Relaxed crystal structures

Ba2Sr2CaTi5O15 (Pm), relaxed in r2SCAN:
{"group": "Pm", "cell": {"a": 8.803, "b": 3.916, "c": 8.921, "beta": 88.94}, "sites": [["Ba", "1a", 0, 0, 0], ["Ba", "1a", 0.2025, 0, 0.3991], ["Sr", "1a", 0.3994, 0, 0.7926], ["Sr", "1a", 0.599, 0, 0.19], ["Ca", "1a", 0.7883, 0, 0.5757], ["Ti", "1b", 0.0929, 0.5, 0.6942], ["Ti", "1b", 0.3037, 0.5, 0.089], ["Ti", "1b", 0.5015, 0.5, 0.4948], ["Ti", "1b", 0.6967, 0.5, 0.8871], ["Ti", "1b", 0.8947, 0.5, 0.2972], ["O", "1a", 0.1094, 0, 0.7061], ["O", "1a", 0.3115, 0, 0.1036], ["O", "1a", 0.517, 0, 0.5089], ["O", "1a", 0.7003, 0, 0.9046], ["O", "1a", 0.8968, 0, 0.3156], ["O", "1b", 0.1037, 0.5, 0.2057], ["O", "1b", 0.212, 0.5, 0.9056], ["O", "1b", 0.3102, 0.5, 0.6056], ["O", "1b", 0.419, 0.5, 0.3048], ["O", "1b", 0.5052, 0.5, 1.0025], ["O", "1b", 0.6074, 0.5, 0.7058], ["O", "1b", 0.7124, 0.5, 0.4205], ["O", "1b", 0.7968, 0.5, 0.1163], ["O", "1b", 0.9047, 0.5, 0.8061], ["O", "1b", 1.0014, 0.5, 0.5123]]}
